Relaxed structures: Fd-3m Ge(100) on Imma MgB7(010)

6 cells of Ge(100) on 2 of MgB7(010), with [011] along [001]; the film is strained by +1.1% and −0.8% in the plane and −0.1% along its normal. The learned potential PET-MAD placed the film on the substrate, for up to three pairs of terminations. DFT then relaxed up to 6 Å on each side of the interface, with the rest of the substrate held and the rest of the film rigid, and the same atoms of each slab alone.

The strained slab of Fd-3m Ge(100) alone (Ge96H12), relaxed in r2SCAN+rVV10:
108
Lattice="0 8.0925 0 -11.909 0 0 0 0 35.84" pbc="T T F"
Ge -2.418 0.713 6.729
Ge -10.319 3.547 6.731
Ge -6.422 3.545 6.732
Ge -10.4 1.173 7.548
Ge -6.343 1.173 7.55
Ge -2.416 3.112 7.557
Ge -4.268 0.15 8.349
Ge -0.566 0.152 8.348
Ge -8.371 3.969 8.3
Ge -4.536 4.038 8.342
Ge -0.298 4.041 8.34
Ge -8.372 0.102 8.385
Ge -8.373 6.059 9.697
Ge -4.408 6.136 9.701
Ge -0.43 6.138 9.7
Ge -8.374 2.143 9.935
Ge -4.408 2.097 9.924
Ge -0.431 2.1 9.923
Ge -10.355 6.133 11.187
Ge -6.392 6.133 11.187
Ge -2.419 6.126 11.183
Ge -10.356 2.083 11.33
Ge -6.392 2.082 11.33
Ge -2.419 2.07 11.32
Ge -10.36 0.059 12.666
Ge -6.39 0.059 12.666
Ge -2.42 0.059 12.666
Ge -10.36 4.105 12.666
Ge -6.39 4.105 12.666
Ge -2.42 4.105 12.666
Ge -8.374 0.059 14.093
Ge -4.405 0.059 14.093
Ge -0.435 0.059 14.093
Ge -8.374 4.106 14.093
Ge -4.405 4.106 14.093
Ge -0.435 4.106 14.093
Ge -8.375 2.082 15.492
Ge -4.405 2.082 15.492
Ge -0.436 2.082 15.492
Ge -8.375 6.128 15.492
Ge -4.405 6.128 15.492
Ge -0.436 6.128 15.492
Ge -10.359 2.083 16.919
Ge -6.389 2.083 16.919
Ge -2.42 2.083 16.919
Ge -10.359 6.129 16.919
Ge -6.389 6.129 16.919
Ge -2.42 6.129 16.919
Ge -10.36 0.059 18.318
Ge -6.39 0.059 18.318
Ge -2.42 0.059 18.318
Ge -10.36 4.105 18.318
Ge -6.39 4.105 18.318
Ge -2.42 4.105 18.318
Ge -8.374 0.059 19.745
Ge -4.405 0.059 19.745
Ge -0.435 0.059 19.745
Ge -8.374 4.106 19.745
Ge -4.405 4.106 19.745
Ge -0.435 4.106 19.745
Ge -8.375 2.082 21.144
Ge -4.405 2.082 21.144
Ge -0.436 2.082 21.144
Ge -8.375 6.128 21.144
Ge -4.405 6.128 21.144
Ge -0.436 6.128 21.144
Ge -10.359 2.083 22.571
Ge -6.389 2.083 22.571
Ge -2.42 2.083 22.571
Ge -10.359 6.129 22.571
Ge -6.389 6.129 22.571
Ge -2.42 6.129 22.571
Ge -10.354 0.06 23.971
Ge -6.385 0.06 23.971
Ge -2.415 0.06 23.971
Ge -10.354 4.106 23.971
Ge -6.385 4.106 23.971
Ge -2.415 4.106 23.971
Ge -8.369 0.061 25.404
Ge -4.399 0.061 25.404
Ge -0.429 0.061 25.404
Ge -8.369 4.107 25.404
Ge -4.399 4.107 25.404
Ge -0.429 4.107 25.404
Ge -8.369 2.085 26.796
Ge -4.399 2.085 26.796
Ge -0.43 2.085 26.796
Ge -8.369 6.131 26.796
Ge -4.399 6.131 26.796
Ge -0.43 6.131 26.796
Ge -10.352 2.092 28.185
Ge -6.382 2.092 28.185
Ge -2.413 2.092 28.185
Ge -10.352 6.138 28.185
Ge -6.382 6.138 28.185
Ge -2.413 6.138 28.185
H -10.355 0.897 29.124
H -6.385 0.897 29.124
H -2.415 0.897 29.124
H -10.357 3.292 29.116
H -6.387 3.292 29.116
H -2.417 3.292 29.116
H -10.355 4.944 29.124
H -6.385 4.944 29.124
H -2.415 4.944 29.124
H -10.357 7.339 29.116
H -6.387 7.339 29.116
H -2.417 7.339 29.116
